Relaxed structures: Cmcm TiSi2(010) on I-42d ZnSiAs2(100)

10 cells of TiSi2(010) on 2 of ZnSiAs2(100), with [301] along [001]; the film is strained by −0.6% and −2.3% in the plane and +1.0% along its normal. The learned potential PET-MAD placed the film on the substrate, for up to three pairs of terminations. DFT then relaxed up to 6 Å on each side of the interface, with the rest of the substrate held and the rest of the film rigid, and the same atoms of each slab alone.

The interface (64 As, 112 Si, 40 Ti and 32 Zn atoms), relaxed in r2SCAN+rVV10:
248
Lattice="0 10.9018 0 -11.1835 0 0 0 0 50.4" pbc="T T F"
As -10.096 0.588 7.69
As -4.504 0.588 7.69
As -6.362 9.709 7.843
As -0.771 9.709 7.843
Si -8.329 10.704 9.167
Si -2.737 10.704 9.167
Zn -10.824 2.205 9.348
Zn -5.232 2.205 9.348
Si -10.786 8.126 9.321
Si -5.194 8.126 9.321
Zn -9.072 6.354 9.48
Zn -3.48 6.354 9.48
As -7.163 1.402 10.504
As -1.571 1.402 10.504
As -9.79 4.137 10.516
As -4.199 4.137 10.516
As -6.874 6.88 10.489
As -1.282 6.88 10.489
As -9.643 9.562 10.761
As -4.051 9.562 10.761
Si -8.411 2.779 11.941
Si -2.819 2.779 11.941
Si -5.64 5.436 11.915
Si -0.049 5.436 11.915
Zn -5.65 0.068 11.954
Zn -0.058 0.068 11.954
Zn -8.3 8.112 12.049
Zn -2.709 8.112 12.049
As -6.99 4.088 13.287
As -1.398 4.088 13.287
As -9.715 1.363 13.358
As -4.123 1.363 13.358
As -9.856 6.814 13.358
As -4.264 6.814 13.358
As -6.99 9.539 13.429
As -1.398 9.539 13.429
Si -8.388 0 14.756
Si -2.796 0 14.756
Zn -5.592 2.725 14.756
Zn 0 2.725 14.756
Zn -8.388 5.451 14.756
Zn -2.796 5.451 14.756
Si -5.592 8.176 14.756
Si 0 8.176 14.756
As -9.786 9.539 16.083
As -4.194 9.539 16.083
As -7.06 1.363 16.154
As -1.468 1.363 16.154
As -9.786 4.088 16.224
As -4.194 4.088 16.224
As -6.919 6.814 16.154
As -1.327 6.814 16.154
Zn -5.592 0 17.552
Zn 0 0 17.552
Si -8.388 2.725 17.552
Si -2.796 2.725 17.552
Si -5.592 5.451 17.552
Si 0 5.451 17.552
Zn -8.388 8.176 17.552
Zn -2.796 8.176 17.552
As -9.715 1.363 18.95
As -4.123 1.363 18.95
As -6.99 4.088 18.879
As -1.398 4.088 18.879
As -9.856 6.814 18.95
As -4.264 6.814 18.95
As -6.99 9.539 19.02
As -1.398 9.539 19.02
Si -8.388 0 20.348
Si -2.796 0 20.348
Zn -5.592 2.725 20.348
Zn 0 2.725 20.348
Zn -8.388 5.451 20.348
Zn -2.796 5.451 20.348
Si -5.592 8.176 20.348
Si 0 8.176 20.348
As -7.06 1.363 21.746
As -1.468 1.363 21.746
As -6.919 6.814 21.746
As -1.327 6.814 21.746
As -9.786 9.539 21.675
As -4.194 9.539 21.675
As -9.786 4.088 21.816
As -4.194 4.088 21.816
Zn -5.592 0 23.144
Zn 0 0 23.144
Si -8.388 2.725 23.144
Si -2.796 2.725 23.144
Si -5.592 5.451 23.144
Si 0 5.451 23.144
Zn -8.388 8.176 23.144
Zn -2.796 8.176 23.144
As -9.742 1.387 24.537
As -4.14 1.383 24.535
As -7.026 4.12 24.478
As -1.436 4.122 24.48
As -9.806 6.783 24.547
As -4.224 6.79 24.542
As -6.933 9.463 24.572
As -1.333 9.462 24.576
Si -2.78 10.834 25.801
Si -8.361 10.853 25.797
Zn -5.702 2.723 25.938
Zn -0.135 2.716 25.953
Zn -2.783 5.489 26.044
Si -11.099 8.142 25.96
Si -5.528 8.132 25.956
Zn -8.388 5.458 26.054
As -9.715 9.615 27.243
As -4.143 9.59 27.226
As -1.617 1.244 27.314
As -7.195 1.274 27.283
As -9.901 4.056 27.404
As -4.292 4.089 27.386
As -6.891 6.894 27.443
As -1.286 6.918 27.434
Zn -5.346 0.336 28.633
Si -3.524 2.134 28.584
Zn -10.946 0.304 28.673
Si -9.097 2.127 28.658
Zn -7.815 8.813 28.706
Zn -2.226 8.855 28.688
Si -11.124 5.485 28.858
Si -5.525 5.485 28.871
As -7.239 3.397 29.365
As -1.683 3.384 29.418
As -3.89 7.144 29.388
As -9.542 7.198 29.409
Si -7.857 9.637 31.072
Si -2.224 9.619 31.051
Si -5.608 10.723 31.094
Si -0.004 10.721 31.089
Si -3.408 0.933 31.28
Si -8.981 0.955 31.271
Si -6.666 2.013 31.286
Si -1.201 1.952 31.292
Si -10.114 3.114 31.339
Si -5.678 5.272 31.334
Si -0.082 5.294 31.297
Si -10.103 8.535 31.334
Si -4.626 8.504 31.256
Si -4.531 3.091 31.483
Si -7.898 4.155 31.507
Si -2.389 4.198 31.49
Si -8.853 6.336 31.469
Si -3.391 6.349 31.524
Si -1.188 7.439 31.49
Si -6.746 7.477 31.508
Ti -7.294 0.344 33.277
Ti -10.682 1.456 33.275
Ti -0.599 9.111 33.304
Ti -3.937 10.165 33.256
Ti -2.837 2.533 33.395
Ti -6.213 3.633 33.416
Ti -9.581 4.743 33.385
Ti -1.711 5.794 33.426
Ti -5.071 6.891 33.411
Ti -8.44 8.02 33.365
Si -1.733 0.358 33.936
Si -5.077 1.431 33.946
Si -8.456 2.516 33.947
Si -6.179 9.088 33.946
Si -9.54 10.204 33.93
Si -0.597 3.62 33.98
Si -3.971 4.706 34.029
Si -7.321 5.829 34.018
Si -10.682 6.932 33.982
Si -2.815 8.004 33.966
Si -3.399 0.899 35.547
Si -6.765 1.984 35.549
Si -7.873 9.636 35.542
Si -0.048 10.72 35.525
Si -10.111 3.079 35.569
Si -2.272 4.175 35.592
Si -5.642 5.269 35.615
Si -9.007 6.36 35.59
Si -1.164 7.456 35.582
Si -4.51 8.552 35.552
Ti -8.994 0.907 36.172
Ti -1.165 1.997 36.172
Ti -4.52 3.087 36.172
Ti -7.875 4.177 36.172
Ti -0.047 5.268 36.172
Ti -3.402 6.358 36.172
Ti -6.757 7.448 36.172
Ti -10.112 8.538 36.172
Ti -2.284 9.628 36.172
Ti -5.639 10.719 36.172
Si -7.315 0.362 38.16
Si -1.724 0.363 38.167
Si -10.67 1.452 38.16
Si -5.079 1.453 38.167
Si -8.434 2.543 38.167
Si -2.841 2.543 38.16
Si -6.196 3.633 38.16
Si -0.606 3.633 38.167
Si -9.551 4.723 38.16
Si -3.961 4.723 38.167
Si -7.316 5.814 38.167
Si -1.723 5.813 38.16
Si -10.671 6.904 38.167
Si -5.078 6.903 38.16
Si -8.433 7.993 38.16
Si -2.842 7.994 38.167
Si -6.197 9.084 38.167
Si -0.605 9.084 38.16
Si -9.552 10.174 38.167
Si -3.96 10.174 38.16
Ti -3.403 0.905 40.121
Ti -6.758 1.995 40.121
Ti -10.113 3.085 40.121
Ti -2.284 4.175 40.121
Ti -5.64 5.266 40.121
Ti -8.995 6.356 40.121
Ti -1.166 7.446 40.121
Ti -4.521 8.536 40.121
Ti -7.876 9.626 40.121
Ti -0.048 10.716 40.121
Si -8.995 0.905 40.841
Si -1.166 1.995 40.841
Si -4.521 3.085 40.841
Si -7.876 4.175 40.841
Si -0.048 5.265 40.841
Si -3.403 6.356 40.841
Si -6.758 7.446 40.841
Si -10.113 8.536 40.841
Si -2.285 9.626 40.841
Si -5.64 10.716 40.841
Si -7.32 0.359 42.582
Si -10.675 1.449 42.582
Si -2.847 2.539 42.582
Si -6.202 3.629 42.582
Si -9.557 4.719 42.582
Si -1.728 5.809 42.582
Si -5.083 6.9 42.582
Si -8.438 7.99 42.582
Si -0.61 9.08 42.582
Si -3.965 10.17 42.582
Ti -1.728 0.359 42.775
Ti -5.083 1.449 42.775
Ti -8.438 2.539 42.775
Ti -0.609 3.629 42.775
Ti -3.964 4.719 42.775
Ti -7.319 5.809 42.775
Ti -10.674 6.9 42.775
Ti -2.846 7.99 42.775
Ti -6.201 9.08 42.775
Ti -9.556 10.17 42.775

The strained slab of Cmcm TiSi2(010) alone (80 Si and 40 Ti atoms), relaxed in r2SCAN+rVV10:
120
Lattice="0 10.9018 0 -11.1835 0 0 0 0 25.6" pbc="T T F"
Si -3.407 0.904 6.994
Si -6.764 1.994 6.994
Si -10.117 3.084 6.995
Si -2.289 4.174 6.995
Si -5.645 5.264 6.995
Si -8.999 6.354 6.995
Si -1.17 7.445 6.995
Si -4.526 8.535 6.994
Si -7.882 9.626 6.995
Si -0.052 10.715 6.995
Si -8.999 0.904 7.059
Si -1.17 1.994 7.059
Si -4.526 3.084 7.06
Si -7.882 4.174 7.059
Si -0.052 5.264 7.059
Si -3.408 6.355 7.06
Si -6.763 7.445 7.059
Si -10.118 8.535 7.059
Si -2.289 9.625 7.059
Si -5.645 10.716 7.06
Ti -7.322 0.359 9.146
Ti -10.677 1.449 9.147
Ti -2.849 2.539 9.146
Ti -6.204 3.629 9.146
Ti -9.559 4.719 9.147
Ti -1.73 5.809 9.146
Ti -5.085 6.9 9.146
Ti -8.44 7.99 9.147
Ti -0.612 9.08 9.146
Ti -3.967 10.17 9.146
Si -1.73 0.359 9.616
Si -5.085 1.449 9.616
Si -8.44 2.539 9.615
Si -0.612 3.629 9.616
Si -3.967 4.719 9.616
Si -7.322 5.81 9.616
Si -10.677 6.9 9.616
Si -2.848 7.99 9.616
Si -6.204 9.08 9.616
Si -9.559 10.17 9.616
Si -3.408 0.904 11.259
Si -6.763 1.994 11.259
Si -10.118 3.084 11.259
Si -2.29 4.174 11.259
Si -5.645 5.264 11.259
Si -9 6.355 11.259
Si -1.171 7.445 11.259
Si -4.526 8.535 11.259
Si -7.881 9.625 11.259
Si -0.053 10.715 11.259
Ti -9 0.904 11.907
Ti -1.171 1.994 11.907
Ti -4.527 3.084 11.907
Ti -7.881 4.174 11.907
Ti -0.053 5.264 11.907
Ti -3.408 6.355 11.907
Ti -6.763 7.445 11.907
Ti -10.118 8.535 11.907
Ti -2.29 9.625 11.907
Ti -5.645 10.715 11.907
Si -7.321 0.359 13.895
Si -1.73 0.359 13.902
Si -10.676 1.449 13.895
Si -5.085 1.45 13.902
Si -8.44 2.54 13.902
Si -2.847 2.539 13.895
Si -6.203 3.63 13.895
Si -0.612 3.63 13.902
Si -9.558 4.72 13.895
Si -3.967 4.72 13.902
Si -7.322 5.81 13.902
Si -1.729 5.81 13.895
Si -10.677 6.901 13.902
Si -5.084 6.9 13.895
Si -8.439 7.99 13.895
Si -2.848 7.991 13.902
Si -6.204 9.081 13.902
Si -0.611 9.081 13.895
Si -9.559 10.171 13.902
Si -3.966 10.171 13.895
Ti -3.409 0.902 15.856
Ti -6.764 1.992 15.856
Ti -10.119 3.082 15.856
Ti -2.291 4.172 15.856
Ti -5.646 5.262 15.856
Ti -9.001 6.353 15.856
Ti -1.172 7.443 15.856
Ti -4.527 8.533 15.856
Ti -7.883 9.623 15.856
Ti -0.054 10.713 15.856
Si -9.001 0.901 16.576
Si -1.173 1.992 16.576
Si -4.528 3.082 16.576
Si -7.883 4.172 16.576
Si -0.054 5.262 16.576
Si -3.409 6.352 16.576
Si -6.764 7.443 16.576
Si -10.119 8.533 16.576
Si -2.291 9.623 16.576
Si -5.646 10.713 16.576
Si -7.326 0.355 18.317
Si -10.681 1.446 18.317
Si -2.853 2.536 18.317
Si -6.208 3.626 18.317
Si -9.563 4.716 18.317
Si -1.734 5.806 18.317
Si -5.09 6.896 18.317
Si -8.445 7.987 18.317
Si -0.616 9.077 18.317
Si -3.971 10.167 18.317
Ti -1.734 0.355 18.509
Ti -5.089 1.446 18.509
Ti -8.444 2.536 18.509
Ti -0.615 3.626 18.509
Ti -3.97 4.716 18.509
Ti -7.325 5.806 18.509
Ti -10.681 6.896 18.509
Ti -2.852 7.987 18.509
Ti -6.207 9.077 18.509
Ti -9.562 10.167 18.509
